Relaxed surfaces of BaO (Fm-3m)

Miller indices refer to the conventional cell with roughly a = 5.5 Å. A slab's termination, or an adsorbate's site, needn't be the most stable one. Unless it was free, the lattice is the bulk crystal's, which may come from another functional.

A (111) slab (8 Ba and 8 O atoms), relaxed in r2SCAN+rVV10:
16
Lattice="3.9019 0 0 0 6.7583 0 0 0 28.5435" pbc="T T F"
Ba 0 6.303 8.237
O 1.951 0.601 9.328
O 0 4.683 9.89
Ba 0 2.283 10.865
Ba 1.951 5.591 11.37
O 1.951 3.163 12.478
O 0 0.144 12.861
Ba 1.951 1.207 14.212
Ba 0 4.425 14.332
O 1.951 5.488 15.683
O 0 2.469 16.066
Ba 0 0.041 17.173
Ba 1.951 3.349 17.678
O 1.951 0.948 18.653
O 0 5.031 19.216
Ba 1.951 6.087 20.306

A (111) slab with Ba beyond the crystal's formula (5 Ba and 4 O atoms, net moment 1.1 μB), relaxed in r2SCAN+rVV10:
9
Lattice="3.9019 0 0 -1.9509 3.3791 0 0 0 28.5435" pbc="T T F"
Ba 0 0 8.014
O 1.951 1.126 9.371
Ba 0 2.253 11.148
O 0 0 12.652
Ba 1.951 1.126 14.272
O 0 2.253 15.892
Ba 0 0 17.396
O 1.951 1.126 19.172
Ba 0 2.253 20.53

A (111) slab with Ba2 beyond the crystal's formula (10 Ba and 8 O atoms), relaxed in r2SCAN+rVV10:
18
Lattice="3.9019 0 0 0 6.7583 0 0 0 31.7294" pbc="T T F"
Ba 0 0.758 7.963
O 1.951 0.906 9.479
Ba 0 2.259 11.188
Ba 1.951 5.68 11.192
O 0 0.012 12.53
O 1.951 3.362 12.596
Ba 1.951 1.133 14.317
Ba 0 4.498 14.318
O 0 2.253 15.865
O 1.951 5.632 15.865
Ba 0 0.007 17.412
Ba 1.951 3.373 17.412
O 1.951 1.143 19.133
O 0 4.494 19.199
Ba 0 2.247 20.541
Ba 1.951 5.584 20.537
O 1.951 3.599 22.251
Ba 0 3.748 23.767

A (111) slab with Ba2 beyond the crystal's formula (10 Ba and 8 O atoms, net moment 0.5 μB), relaxed in r2SCAN+rVV10:
18
Lattice="3.9019 0 0 0 6.7583 0 0 0 31.7294" pbc="T T F"
Ba 0 0.582 7.965
O 1.951 0.886 9.475
Ba 0 2.249 11.142
Ba 1.951 5.665 11.217
O 0 0.035 12.558
O 1.951 3.342 12.59
Ba 1.951 1.137 14.306
Ba 0 4.492 14.321
O 0 2.253 15.865
O 1.951 5.632 15.865
Ba 0 0.013 17.409
Ba 1.951 3.368 17.423
O 1.951 1.163 19.139
O 0 4.47 19.172
Ba 1.951 5.599 20.513
Ba 0 2.257 20.587
O 1.951 3.62 22.254
Ba 0 3.923 23.765
